Relaxed point defects in RuCa39O40 (P4/m)

Each is one defect in a periodic cell, named by the atoms that it adds and removes. Nearby atoms may have rearranged, and its site needn't be the most stable one. Unless it was free, the lattice is the bulk crystal's, which may come from another functional.

One interstitial Ru atom (Ca39O40Ru2, charge +1, atomic moments summing to 0.9 μB), loosely relaxed in r2SCAN:
81
Lattice="0 0 9.5561 10.6841 0 0 0 10.6841 0" pbc="T T T"
O 8.648 1.034 0.035
Ca 6.395 2.154 0.022
Ca 8.564 6.368 0.023
O 9.681 8.624 0.035
Ca 7.556 9.633 0.019
O 10.67 10.679 1.939
Ca 1.186 2.321 2.197
Ca 2.332 9.545 2.196
O 3.35 1.118 2.292
Ca 5.399 0.024 2.363
Ca 8.576 1.081 2.409
O 6.467 2.149 2.379
Ca 4.33 3.23 2.372
O 9.673 3.216 2.368
O 2.192 4.336 2.362
Ca 7.517 4.271 2.392
Ca 0.027 5.377 2.388
O 5.387 5.355 2.375
Ca 3.248 6.412 2.382
O 8.585 6.419 2.381
O 1.113 7.507 2.369
Ca 6.448 7.472 2.38
O 4.353 8.54 2.362
Ca 9.643 8.55 2.409
O 7.534 9.623 2.399
Ru 0.75 0.256 3.632
Ca 3.263 1.097 4.75
O 1.133 2.057 4.793
Ca 6.389 2.159 4.785
Ca 9.643 3.139 4.754
O 4.275 3.24 4.766
Ca 2.153 4.29 4.772
O 7.488 4.255 4.776
O 0.019 5.316 4.767
Ca 5.346 5.351 4.772
O 3.188 6.44 4.768
Ca 8.544 6.352 4.784
Ca 1.045 7.528 4.755
O 6.379 7.467 4.775
Ca 4.259 8.557 4.77
Ca 7.357 9.566 4.76
O 2.125 9.725 4.798
O 5.332 10.673 4.765
O 8.389 1.098 4.855
O 9.507 8.403 4.852
Ca 10.03 10.45 5.418
Ca 0.014 5.317 7.146
Ca 3.21 6.434 7.144
Ca 5.352 0.009 7.158
O 3.236 1.079 7.157
Ca 1.088 2.104 7.178
O 6.396 2.152 7.209
Ca 4.279 3.223 7.157
O 9.633 3.178 7.154
O 2.139 4.271 7.16
Ca 7.484 4.271 7.16
O 5.352 5.358 7.162
O 8.55 6.375 7.207
O 1.068 7.5 7.153
Ca 6.424 7.472 7.157
O 4.278 8.564 7.158
O 7.546 9.627 7.154
Ca 2.132 9.651 7.182
Ca 8.466 1.139 7.307
Ca 9.594 8.425 7.308
O 10.678 10.679 7.454
Ru 0.014 0.002 9.534
Ca 3.217 1.076 9.518
O 1.045 2.043 9.498
O 4.279 3.235 9.539
Ca 9.649 3.175 9.547
Ca 2.18 4.344 9.51
O 0.031 5.345 9.546
Ca 5.373 5.352 9.546
O 3.229 6.447 9.538
Ca 1.078 7.522 9.545
O 6.457 7.491 9.54
Ca 4.358 8.541 9.512
O 2.064 9.677 9.497
O 5.385 10.676 9.532
O 7.506 4.257 9.555

O in place of one Ca atom (Ca38O41Ru, charge -2), loosely relaxed in r2SCAN:
80
Lattice="0 0 9.5561 10.6841 0 0 0 10.6841 0" pbc="T T T"
O 0.996 2.054 0.007
O 9.64 8.644 0.014
O 2.127 9.62 0.105
Ru 10.589 0.05 0.155
O -0.001 0.002 2.231
O 6.386 2.139 2.314
O 2.137 4.295 2.319
O 8.546 6.383 2.323
O 4.318 8.532 2.339
Ca 8.587 1.044 2.434
O 3.203 1.073 2.353
Ca 1.032 2.075 2.408
Ca 4.235 3.205 2.354
O 9.608 3.195 2.357
Ca 7.484 4.252 2.364
O 5.344 5.34 2.352
Ca 10.683 5.341 2.368
Ca 3.2 6.431 2.357
O 1.067 7.475 2.353
Ca 6.45 7.479 2.365
Ca 9.652 8.608 2.408
Ca 2.088 9.64 2.432
O 7.484 9.622 2.36
Ca 5.34 10.681 2.372
Ca 3.108 1.041 4.732
O 8.311 1.182 4.703
Ca 6.331 2.153 4.736
O 1.172 2.32 4.706
O 4.252 3.23 4.744
O 0 5.329 4.746
O 3.231 6.419 4.747
Ca 1.038 7.558 4.733
O 9.535 8.347 4.706
Ca 4.356 8.532 4.73
O 2.349 9.508 4.719
O 5.344 10.683 4.749
Ca 9.655 3.082 4.755
Ca 2.134 4.316 4.75
O 7.452 4.261 4.751
Ca 5.342 5.343 4.751
Ca 8.554 6.356 4.753
O 6.44 7.456 4.753
Ca 7.607 9.655 4.753
O 10.411 0.144 6.225
Ca 8.536 1.072 7.047
Ca 0.973 1.95 7.029
Ca 9.716 8.72 7.02
Ca 2.172 9.596 6.994
O 3.204 1.049 7.123
Ca 4.223 3.192 7.133
Ca 7.477 4.266 7.134
Ca 0.001 5.341 7.121
O 5.342 5.341 7.148
Ca 3.207 6.417 7.135
O 1.088 7.478 7.121
Ca 6.458 7.488 7.136
Ca 5.345 10.682 7.123
O 6.38 2.144 7.169
O 9.6 3.195 7.156
O 2.131 4.278 7.165
O 8.554 6.4 7.166
O 4.305 8.539 7.166
O 7.488 9.627 7.156
O 0.375 10.46 7.922
O 5.348 0.004 9.524
Ca 3.104 1.025 9.518
Ca 6.378 2.13 9.53
O 4.25 3.195 9.521
Ca 9.636 3.161 9.529
Ca 2.103 4.267 9.517
O 7.478 4.255 9.525
Ca 5.342 5.344 9.528
O 10.681 5.349 9.522
O 3.203 6.416 9.522
Ca 8.578 6.433 9.52
O 6.431 7.479 9.529
Ca 1.047 7.58 9.515
Ca 4.275 8.563 9.542
Ca 7.54 9.628 9.533
O 8.67 1.009 9.551

O in place of one Ca atom (Ca38O41Ru, charge -4), loosely relaxed in r2SCAN:
80
Lattice="0 0 9.5561 10.6841 0 0 0 10.6841 0" pbc="T T T"
O 8.586 0.93 0.001
Ca 6.394 2.117 0.042
O 4.28 3.261 0.011
O 7.401 4.249 0.004
Ca 2.256 4.523 0.015
Ca 5.354 5.377 0.034
O 3.261 6.588 0.022
Ca 1.012 7.54 0.041
O 6.39 7.475 0.008
O 9.515 8.331 0.036
Ca 4.258 8.685 0.023
O 2.015 9.625 0.011
Ca 7.54 9.566 0.015
O 5.453 10.661 0.012
Ca 8.568 6.265 0.052
Ca 10.013 2.931 0.205
Ca 2.621 1.375 0.331
O 1.336 3.047 1.146
O 10.576 10.463 2.191
Ca 8.661 1.026 2.342
Ca 0.261 4.9 2.331
Ca 5.385 0.032 2.379
O 6.393 2.13 2.401
Ca 4.07 3.216 2.399
Ca 7.427 4.244 2.39
O 5.363 5.401 2.403
O 8.482 6.358 2.408
Ca 3.277 6.611 2.441
O 1.108 7.523 2.404
Ca 6.428 7.492 2.402
Ca 9.619 8.418 2.362
O 4.327 8.644 2.416
O 7.501 9.581 2.421
Ca 2.051 9.735 2.356
O 3.362 0.968 2.464
O 9.373 3.201 2.46
O 2.453 4.705 2.738
Ca 0.007 0.007 4.681
Ca 3.157 1.101 4.727
Ca 9.645 3.148 4.723
Ca 8.57 6.342 4.746
O 5.382 0.013 4.826
O 8.562 1.032 4.778
Ca 6.423 2.126 4.772
O 4.292 3.202 4.833
Ca 2.16 4.282 4.831
O 7.439 4.264 4.823
O 0.015 5.299 4.805
Ca 5.314 5.345 4.782
Ca 1.069 7.459 4.762
O 6.409 7.48 4.803
O 9.608 8.484 4.768
Ca 4.269 8.64 4.813
O 2.11 9.631 4.775
Ca 7.503 9.61 4.796
O 1.053 2.112 4.866
O 3.258 6.539 4.897
O 10.583 10.498 7.032
O 3.214 1.109 7.126
Ca 1.087 2.181 7.076
O 9.619 3.212 7.14
Ca 5.319 0.046 7.228
Ca 8.651 1.034 7.244
O 6.433 2.125 7.193
Ca 4.283 3.186 7.221
Ca 7.509 4.22 7.21
O 2.164 4.311 7.224
Ca 10.668 5.314 7.202
O 5.33 5.357 7.189
O 8.521 6.357 7.164
Ca 3.213 6.5 7.194
O 1.067 7.46 7.176
Ca 6.41 7.475 7.189
Ca 9.602 8.486 7.201
O 4.262 8.611 7.202
O 7.468 9.582 7.17
Ca 2.045 9.734 7.252
O 0.654 1.367 8.949
O 0.026 5.387 9.529
Ru 10.516 10.354 9.458

O in place of one Ca atom (Ca38O41Ru, charge -3, atomic moments summing to 0.9 μB), loosely relaxed in r2SCAN:
80
Lattice="0 0 9.5561 10.6841 0 0 0 10.6841 0" pbc="T T T"
O 8.603 0.932 0.018
Ca 6.394 2.123 0.045
O 4.304 3.263 0.008
O 7.435 4.252 0.007
Ca 2.264 4.519 0.027
Ca 5.367 5.379 0.035
Ca 8.564 6.295 0.038
O 3.266 6.585 0.019
Ca 1.032 7.532 0.041
O 6.405 7.485 0.01
O 9.552 8.412 0.01
Ca 4.262 8.667 0.027
O 2.008 9.639 0.026
Ca 7.517 9.581 0.02
O 5.425 10.674 0.016
Ca 9.939 2.997 0.181
Ca 2.752 1.328 0.267
O 1.327 2.946 0.982
O 10.57 10.456 2.098
Ca 0.194 4.982 2.336
Ca 5.384 0.027 2.389
Ca 8.646 1.046 2.357
O 6.405 2.128 2.406
Ca 4.1 3.211 2.396
Ca 7.431 4.249 2.392
O 5.357 5.392 2.41
O 8.5 6.364 2.398
Ca 3.265 6.577 2.443
O 1.094 7.517 2.406
Ca 6.42 7.488 2.405
Ca 9.607 8.408 2.387
O 4.314 8.631 2.417
O 7.504 9.582 2.422
Ca 2.074 9.731 2.369
O 3.364 0.974 2.456
O 9.392 3.216 2.459
O 2.39 4.648 2.646
Ca 0.01 0.015 4.727
Ca 3.157 1.102 4.734
Ca 9.651 3.153 4.732
O 5.373 0.015 4.83
O 8.57 1.031 4.78
Ca 6.422 2.131 4.779
O 4.286 3.203 4.823
Ca 2.148 4.27 4.797
O 7.45 4.265 4.824
O 0.009 5.307 4.8
Ca 5.322 5.341 4.79
Ca 8.563 6.344 4.753
Ca 1.071 7.457 4.763
O 6.409 7.481 4.801
O 9.612 8.503 4.764
Ca 4.268 8.63 4.81
O 2.103 9.635 4.778
Ca 7.49 9.612 4.797
O 1.052 2.106 4.909
O 3.248 6.513 4.874
Ca 1.087 2.18 7.124
O 10.585 10.498 7.072
Ca 5.313 0.047 7.227
Ca 8.627 1.032 7.238
O 3.196 1.105 7.174
O 6.439 2.125 7.197
Ca 4.284 3.194 7.212
O 9.628 3.2 7.176
Ca 7.512 4.226 7.21
O 2.164 4.307 7.214
Ca 10.68 5.313 7.202
O 5.335 5.356 7.193
O 8.528 6.37 7.167
Ca 3.213 6.485 7.186
O 1.064 7.469 7.178
Ca 6.405 7.476 7.185
Ca 9.594 8.481 7.164
O 4.258 8.608 7.2
O 7.47 9.588 7.179
Ca 2.06 9.702 7.242
O 0.628 1.31 9.04
O 0.019 5.408 9.538
Ru 10.528 10.387 9.546

O in place of one Ca atom (Ca38O41Ru, charge -5, atomic moments summing to 1 μB), loosely relaxed in r2SCAN:
80
Lattice="0 0 9.5561 10.6841 0 0 0 10.6841 0" pbc="T T T"
O 8.505 0.981 0.015
Ca 6.393 2.112 0.042
O 4.27 3.269 0.006
O 7.389 4.252 0.004
Ca 2.245 4.52 0.025
Ca 5.349 5.377 0.033
O 3.268 6.574 0.021
O 6.398 7.463 0.011
Ca 1.006 7.559 0.045
Ca 4.266 8.677 0.024
O 2.097 9.597 0.026
Ca 7.559 9.573 0.022
O 5.449 10.656 0.011
Ca 8.57 6.261 0.053
O 9.495 8.292 0.063
Ca 10.011 2.893 0.19
Ca 2.596 1.34 0.299
O 1.325 3.004 1.101
Ca 8.686 1.005 2.339
Ca 0.236 4.92 2.326
Ca 5.382 0.026 2.376
O 6.36 2.142 2.408
Ca 4.066 3.203 2.387
Ca 7.425 4.233 2.389
O 5.361 5.4 2.404
O 8.485 6.336 2.416
Ca 3.269 6.608 2.44
O 1.107 7.502 2.409
Ca 6.439 7.49 2.404
Ca 9.624 8.429 2.374
O 4.346 8.626 2.422
O 7.49 9.579 2.428
Ca 2.024 9.739 2.354
O 3.359 0.968 2.456
O 9.376 3.202 2.457
O 10.569 10.447 2.471
O 2.437 4.693 2.695
Ca 0.035 0.06 4.654
Ca 3.163 1.104 4.724
Ca 9.646 3.157 4.722
O 5.385 0.016 4.827
O 8.532 1.069 4.776
Ca 6.427 2.125 4.777
O 1.088 2.185 4.847
O 4.291 3.214 4.829
Ca 2.16 4.297 4.815
O 7.437 4.266 4.826
O 0.016 5.308 4.802
Ca 5.319 5.348 4.78
Ca 8.573 6.349 4.756
Ca 1.058 7.49 4.768
O 6.412 7.478 4.806
O 9.583 8.437 4.78
Ca 4.275 8.642 4.815
O 2.156 9.63 4.775
Ca 7.533 9.62 4.801
O 3.257 6.532 4.89
O 10.602 10.537 6.815
O 3.217 1.12 7.131
Ca 1.08 2.175 7.061
O 9.625 3.226 7.143
Ca 5.324 0.047 7.232
O 6.419 2.136 7.192
Ca 4.277 3.193 7.22
Ca 7.511 4.214 7.214
O 2.166 4.324 7.22
Ca 10.672 5.329 7.203
O 5.332 5.36 7.185
O 8.525 6.355 7.172
Ca 3.212 6.511 7.196
O 1.074 7.463 7.175
Ca 6.428 7.478 7.194
Ca 9.63 8.543 7.215
O 4.282 8.605 7.2
O 7.466 9.587 7.172
Ca 8.7 1.017 7.257
Ca 2.004 9.762 7.266
O 0.618 1.294 8.891
O 0.028 5.378 9.528
Ru 10.485 10.289 9.496

O in place of one Ru atom (Ca39O41, charge -2), loosely relaxed in r2SCAN:
80
Lattice="0 0 9.5561 10.6841 0 0 0 10.6841 0" pbc="T T T"
O 8.106 1.28 0.015
Ca 8.643 1.013 2.32
Ca 1.052 2.061 2.307
Ca 9.673 8.587 2.302
Ca 2.104 9.633 2.318
O 3.219 1.065 2.383
O 6.366 2.146 2.399
Ca 4.233 3.211 2.398
O 9.618 3.172 2.372
Ca 7.484 4.229 2.376
O 2.141 4.299 2.404
Ca 0.005 5.329 2.369
O 5.351 5.34 2.384
Ca 3.215 6.431 2.382
O 8.548 6.365 2.399
O 1.085 7.462 2.384
Ca 6.451 7.475 2.382
O 4.32 8.536 2.395
O 7.51 9.616 2.37
Ca 5.361 10.682 2.365
O 0.045 10.656 2.546
Ca 3.193 1.046 4.771
O 8.545 1.065 4.766
Ca 6.426 2.114 4.772
O 1.091 2.152 4.771
O 4.272 3.204 4.774
Ca 9.637 3.168 4.772
Ca 2.124 4.261 4.773
O 7.487 4.253 4.773
O 0.003 5.326 4.772
Ca 5.356 5.337 4.77
O 3.223 6.409 4.772
Ca 8.572 6.406 4.771
Ca 1.07 7.488 4.772
O 6.431 7.472 4.773
O 9.615 8.51 4.77
Ca 4.285 8.556 4.77
O 2.185 9.585 4.768
Ca 7.521 9.613 4.771
Ca 0.027 10.664 4.764
O 5.362 10.676 4.772
O 0.052 10.651 6.975
O 6.368 2.146 7.145
O 2.142 4.298 7.14
O 8.548 6.367 7.142
O 4.32 8.536 7.145
Ca 5.36 -0.001 7.18
Ca 8.639 1.013 7.228
O 3.217 1.064 7.158
Ca 1.047 2.056 7.239
Ca 4.233 3.209 7.15
O 9.615 3.173 7.169
Ca 7.483 4.231 7.171
Ca 0.004 5.327 7.175
O 5.349 5.34 7.157
Ca 3.214 6.431 7.161
O 1.083 7.461 7.159
Ca 6.451 7.475 7.167
Ca 9.672 8.594 7.24
Ca 2.104 9.631 7.221
O 7.505 9.616 7.169
O 5.326 0.01 9.55
O 9.426 0.615 9.488
Ca 3.088 1.021 9.548
Ca 6.208 2.207 9.549
Ca 9.681 3.085 9.548
Ca 2.145 4.335 9.549
O 10.68 5.3 9.55
Ca 5.338 5.371 9.548
Ca 8.551 6.321 9.548
O 3.233 6.436 9.55
Ca 1.047 7.564 9.549
Ca 4.34 8.55 9.549
O 2.31 9.52 9.548
Ca 7.615 9.617 9.547
O 1.198 2.322 9.551
O 4.229 3.258 9.551
O 7.429 4.253 9.551
O 6.447 7.47 9.552
O 9.55 8.305 9.55

O in place of one Ru atom (Ca39O41, charge -4), loosely relaxed in r2SCAN:
80
Lattice="0 0 9.5561 10.6841 0 0 0 10.6841 0" pbc="T T T"
Ca 1.036 7.591 0.002
O 10.244 1.115 0.87
Ca 8.667 1 2.222
Ca 0.967 1.943 2.181
Ca 5.372 0.001 2.347
Ca 9.672 8.575 2.318
Ca 2.128 9.599 2.336
O 3.236 1.036 2.369
O 6.348 2.155 2.38
Ca 4.207 3.195 2.358
Ca 7.487 4.23 2.364
O 2.162 4.339 2.383
Ca 0.005 5.31 2.352
O 5.34 5.34 2.385
Ca 3.222 6.435 2.377
O 8.538 6.377 2.402
O 1.104 7.426 2.381
Ca 6.454 7.466 2.371
O 4.34 8.528 2.406
O 7.488 9.577 2.368
O 9.572 3.319 2.472
O 0.154 10.358 2.799
Ca 3.177 1.046 4.749
Ca 6.421 2.114 4.739
O 4.254 3.207 4.746
Ca 2.106 4.252 4.735
O 8.533 1.065 4.772
O 1.083 2.141 4.789
Ca 9.633 3.168 4.752
O 7.459 4.261 4.777
Ca 5.345 5.325 4.766
O 0.009 5.351 4.779
O 3.223 6.421 4.761
Ca 8.568 6.389 4.775
Ca 1.056 7.517 4.766
O 6.427 7.454 4.767
O 9.582 8.471 4.838
Ca 4.298 8.557 4.78
Ca 7.529 9.615 4.75
O 5.364 10.672 4.756
O 2.231 9.574 4.85
Ca 0.009 10.678 4.857
O 3.233 1.047 7.127
O 6.315 2.179 7.069
O 9.618 3.183 7.131
O 2.159 4.363 7.079
O 5.341 5.343 7.146
Ca 3.213 6.451 7.144
O 4.336 8.538 7.148
O 7.483 9.566 7.117
O 0.017 10.647 7.083
Ca 5.376 0.013 7.176
Ca 8.585 1.023 7.204
Ca 1.056 2.082 7.222
Ca 4.212 3.208 7.152
Ca 7.486 4.212 7.173
Ca 0.006 5.313 7.181
O 8.542 6.348 7.153
O 1.081 7.476 7.164
Ca 6.453 7.463 7.16
Ca 9.651 8.583 7.245
Ca 2.102 9.642 7.245
O 8.03 1.092 9.294
O 1.418 2.448 9.353
Ca 3.097 1.033 9.533
Ca 6.262 2.176 9.539
O 4.265 3.299 9.536
O 7.426 4.261 9.545
Ca 2.172 4.406 9.538
O 0.029 5.376 9.54
Ca 5.352 5.36 9.542
O 3.26 6.473 9.534
O 6.444 7.445 9.541
O 9.529 8.334 9.543
Ca 4.349 8.546 9.546
Ca 7.587 9.646 9.529
O 5.276 10.668 9.546
Ca 9.682 2.934 9.551
Ca 8.568 6.31 9.554
O 2.329 9.507 9.55

O in place of one Ru atom (Ca39O41, charge -3, atomic moments summing to 0.9 μB), loosely relaxed in r2SCAN:
80
Lattice="0 0 9.5561 10.6841 0 0 0 10.6841 0" pbc="T T T"
Ca 9.662 2.916 0.004
O 2.349 9.513 0.002
O 9.934 0.48 0.834
Ca 0.943 1.926 2.204
Ca 9.716 8.709 2.241
Ca 0.004 5.328 2.345
Ca 2.186 9.589 2.34
O 3.22 1.059 2.365
Ca 8.523 1.074 2.369
O 6.358 2.153 2.384
Ca 4.211 3.204 2.369
O 9.597 3.216 2.396
O 2.148 4.317 2.385
Ca 7.479 4.257 2.362
O 5.349 5.344 2.378
Ca 3.224 6.424 2.374
O 8.552 6.377 2.389
O 1.099 7.461 2.369
Ca 6.477 7.489 2.358
O 4.346 8.528 2.403
O 7.484 9.622 2.388
Ca 5.354 10.682 2.353
O 0.242 10.538 2.742
Ca 2.114 4.256 4.742
Ca 3.171 1.049 4.751
O 8.526 1.078 4.762
Ca 6.393 2.134 4.759
O 1.077 2.154 4.786
O 4.257 3.211 4.753
Ca 9.64 3.19 4.755
O 7.478 4.264 4.765
O 0.008 5.341 4.766
Ca 5.356 5.345 4.762
O 3.224 6.414 4.764
Ca 8.581 6.417 4.753
Ca 1.064 7.502 4.754
O 6.438 7.469 4.771
O 9.61 8.518 4.791
Ca 4.3 8.552 4.785
O 2.219 9.573 4.839
Ca 7.517 9.606 4.761
Ca 0.023 10.669 4.844
O 5.355 10.681 4.763
O 3.216 1.064 7.146
O 6.328 2.171 7.082
Ca 4.226 3.215 7.146
O 9.627 3.191 7.141
O 2.145 4.318 7.118
O 5.348 5.346 7.146
O 8.551 6.362 7.13
O 1.088 7.472 7.149
O 7.503 9.604 7.141
O 0.014 10.674 7.067
Ca 5.368 0.007 7.18
Ca 8.581 1.048 7.157
Ca 1.051 2.084 7.227
Ca 7.491 4.232 7.174
Ca 0.003 5.323 7.185
Ca 3.215 6.437 7.153
Ca 6.468 7.48 7.179
O 4.335 8.538 7.15
Ca 9.664 8.582 7.233
Ca 2.104 9.637 7.25
O 8.147 1.256 9.307
O 5.327 0.011 9.549
Ca 3.107 1.027 9.536
Ca 6.261 2.192 9.526
O 1.241 2.347 9.488
O 4.229 3.267 9.535
Ca 2.14 4.35 9.546
O 7.431 4.265 9.549
O 0.017 5.332 9.542
Ca 5.346 5.361 9.539
Ca 8.565 6.321 9.547
O 3.248 6.444 9.54
O 6.455 7.452 9.545
Ca 1.061 7.568 9.541
O 9.564 8.3 9.508
Ca 4.379 8.55 9.54
Ca 7.731 9.735 9.553

Ca in place of one O atom (Ca40O39Ru, charge +2, atomic moments summing to 1.4 μB), loosely relaxed in r2SCAN:
80
Lattice="0 0 9.5561 10.6841 0 0 0 10.6841 0" pbc="T T T"
Ca 9.594 3.175 0.011
O 4.258 3.254 0.002
O 7.448 4.242 0.024
O 10.661 5.326 0.022
O 3.185 6.424 0.009
O 6.373 7.442 0.009
Ca 1.021 7.474 0.008
O 5.327 10.661 0.004
O 8.357 1.123 0.058
O 9.487 8.37 0.058
Ca 9.637 10.326 0.885
O 7.673 9.674 2.339
Ca 5.323 0.005 2.396
O 3.19 1.059 2.353
Ca 1.126 2.235 2.376
O 6.311 2.169 2.434
O 9.607 3.146 2.405
Ca 4.247 3.241 2.405
O 2.124 4.296 2.391
Ca 7.42 4.29 2.411
Ca 10.679 5.281 2.394
O 5.322 5.361 2.393
O 8.505 6.31 2.439
Ca 3.195 6.417 2.395
Ca 6.392 7.443 2.4
O 1.035 7.508 2.401
O 4.313 8.551 2.383
Ca 2.251 9.558 2.379
Ca 8.292 1.281 2.559
Ca 9.543 8.207 2.558
O 1.058 2.102 4.741
O 2.111 9.635 4.74
Ca 3.216 1.076 4.762
O 8.571 1.061 4.82
O 4.253 3.224 4.777
Ca 9.626 3.21 4.819
O 7.47 4.246 4.795
Ca 2.135 4.302 4.786
Ca 5.331 5.348 4.783
O 10.675 5.344 4.779
O 3.205 6.426 4.774
Ca 1.083 7.469 4.812
O 6.431 7.491 4.761
Ca 4.294 8.542 4.778
O 9.635 8.559 4.818
Ca 7.503 9.615 4.806
O 5.37 10.675 4.75
Ca 6.356 2.162 4.854
Ca 8.525 6.35 4.857
Ca 0.009 10.683 4.96
Ca 5.354 0.007 7.132
O 3.273 1.094 7.117
Ca 1.127 2.214 7.134
Ca 6.413 7.447 7.146
O 4.314 8.543 7.148
Ca 2.228 9.592 7.135
O 6.411 2.133 7.187
Ca 4.273 3.238 7.154
O 9.627 3.19 7.187
O 2.145 4.31 7.152
Ca 7.472 4.254 7.187
Ca -0.001 5.343 7.186
O 5.347 5.348 7.162
Ca 3.205 6.421 7.167
O 8.546 6.394 7.186
O 1.069 7.497 7.182
O 7.506 9.613 7.182
O 0.092 0.027 7.268
Ca 8.555 1.076 7.253
Ca 9.625 8.53 7.252
Ru 0.895 0.303 9.228
Ca 3.384 1.148 9.519
O 1.091 2.293 9.529
Ca 2.14 4.343 9.538
Ca 4.273 8.493 9.535
O 2.224 9.497 9.528
Ca 7.262 9.522 9.479
Ca 6.357 2.179 9.55
Ca 5.32 5.341 9.55
Ca 8.499 6.318 9.552

Ca in place of one O atom (Ca40O39Ru, charge +4), loosely relaxed in r2SCAN:
80
Lattice="0 0 9.5561 10.6841 0 0 0 10.6841 0" pbc="T T T"
O 5.347 0.02 0.018
O 8.516 1 0.008
O 4.305 3.227 0.019
Ca 9.669 3.234 0.019
O 7.512 4.225 0.016
Ca 2.18 4.36 0.007
O 10.683 5.378 0.033
O 3.214 6.443 0.033
O 6.424 7.425 0.01
Ca 1.106 7.489 0.019
Ca 4.309 8.498 0.004
O 9.543 8.581 0.011
O 1.163 2.273 0.075
O 2.268 9.575 0.075
Ca 1.035 0.357 0.969
O 2.937 0.98 2.346
O 7.527 9.637 2.347
Ca 8.386 1.132 2.435
O 6.377 2.12 2.379
O 9.648 3.112 2.394
Ca 4.297 3.246 2.405
Ca 7.477 4.268 2.4
O 2.179 4.39 2.44
O 5.359 5.316 2.396
Ca 0.007 5.407 2.406
Ca 3.27 6.387 2.42
O 8.562 6.391 2.385
Ca 6.422 7.425 2.413
O 1.028 7.588 2.398
Ca 9.52 8.412 2.435
O 4.387 8.506 2.435
Ca 5.349 10.669 2.407
Ca 1.159 2.519 2.588
Ca 2.43 9.373 2.586
O 8.592 1.027 4.743
O 9.629 8.608 4.747
O 5.311 0.004 4.754
Ca 3.177 1.064 4.814
O 1.028 2.095 4.829
Ca 6.348 2.154 4.779
O 4.236 3.19 4.763
Ca 9.602 3.212 4.821
O 7.477 4.242 4.777
Ca 5.345 5.331 4.79
O 10.681 5.335 4.783
Ca 8.524 6.348 4.788
O 3.201 6.447 4.8
Ca 1.057 7.467 4.827
O 6.434 7.455 4.784
O 2.077 9.629 4.83
Ca 7.447 9.597 4.757
Ca 2.161 4.348 4.868
Ca 4.335 8.509 4.865
Ca 0.001 0.003 5.023
Ca 8.388 1.107 7.066
Ca 9.506 8.414 7.069
O 7.424 9.595 7.121
Ca 5.316 10.674 7.136
O 3.171 1.066 7.187
O 6.372 2.133 7.165
O 9.601 3.144 7.206
Ca 4.272 3.236 7.153
O 2.132 4.294 7.202
Ca 7.462 4.265 7.171
O 5.327 5.332 7.171
Ca 10.679 5.333 7.191
Ca 3.207 6.422 7.194
O 8.536 6.372 7.173
Ca 6.39 7.432 7.159
O 1.013 7.516 7.207
O 4.273 8.545 7.201
Ca 1.094 2.202 7.254
Ca 2.183 9.585 7.257
O 10.646 10.674 7.376
Ru 9.812 10.392 9.068
Ca 3.41 1.155 9.479
Ca 6.383 2.181 9.538
Ca 8.512 6.325 9.543
Ca 7.258 9.523 9.519
Ca 5.354 5.334 9.554

Ca in place of one O atom (Ca40O39Ru, charge -2), loosely relaxed in r2SCAN:
80
Lattice="0 0 9.5561 10.6841 0 0 0 10.6841 0" pbc="T T T"
Ca 6.311 2.157 0.009
O 4.265 3.272 0.011
O 7.433 4.232 0.028
Ca 5.324 5.338 0.009
O 10.67 5.344 0.018
Ca 8.521 6.289 0.01
O 3.221 6.436 0.01
O 6.39 7.42 0.015
Ca 7.315 9.541 0.001
O 5.329 10.659 0.011
O 8.227 1.116 0.147
O 9.402 8.295 0.14
Ca 9.823 10.387 0.793
Ca 1.108 2.131 2.292
Ca 2.162 9.652 2.295
O 3.253 1.092 2.405
Ca 4.237 3.231 2.403
O 9.579 3.182 2.403
O 2.136 4.32 2.414
Ca 7.445 4.262 2.411
Ca 10.683 5.288 2.38
O 5.326 5.356 2.408
Ca 3.184 6.437 2.393
O 1.042 7.466 2.397
Ca 6.39 7.454 2.418
O 4.306 8.535 2.41
O 7.494 9.6 2.399
Ca 5.312 10.68 2.4
Ca 8.338 1.188 2.532
O 6.315 2.172 2.47
O 8.497 6.309 2.472
Ca 9.539 8.299 2.529
O 1.087 2.16 4.733
O 2.169 9.612 4.733
Ca 0.001 10.68 4.747
Ca 3.194 1.075 4.766
O 8.489 1.091 4.844
O 4.26 3.242 4.79
Ca 9.635 3.175 4.803
O 7.46 4.249 4.809
Ca 2.123 4.286 4.786
Ca 5.329 5.346 4.794
O 10.678 5.336 4.787
O 3.211 6.433 4.782
Ca 1.071 7.504 4.798
O 6.428 7.47 4.792
O 9.588 8.478 4.843
Ca 4.277 8.562 4.786
Ca 7.509 9.616 4.834
O 5.368 10.672 4.779
Ca 6.368 2.144 4.866
Ca 8.545 6.356 4.867
O 0.03 0.003 6.913
O 3.332 1.118 7.078
O 2.161 4.342 7.146
O 4.345 8.532 7.146
Ca 5.357 0.011 7.173
Ca 1.104 2.144 7.174
O 6.396 2.147 7.2
Ca 4.252 3.233 7.176
O 9.609 3.224 7.168
Ca 7.481 4.228 7.204
Ca 0.008 5.343 7.207
O 5.353 5.351 7.171
Ca 3.209 6.446 7.175
O 8.54 6.367 7.198
O 1.083 7.468 7.166
Ca 6.44 7.456 7.172
O 7.503 9.602 7.218
Ca 2.167 9.651 7.173
Ca 8.654 1.041 7.302
Ca 9.69 8.614 7.292
Ru 0.742 0.272 9.046
Ca 3.212 1.086 9.532
O 1.217 2.409 9.546
Ca 2.145 4.37 9.548
Ca 1.026 7.609 9.549
Ca 4.3 8.509 9.545
O 2.389 9.501 9.542
Ca 9.669 3.057 9.553
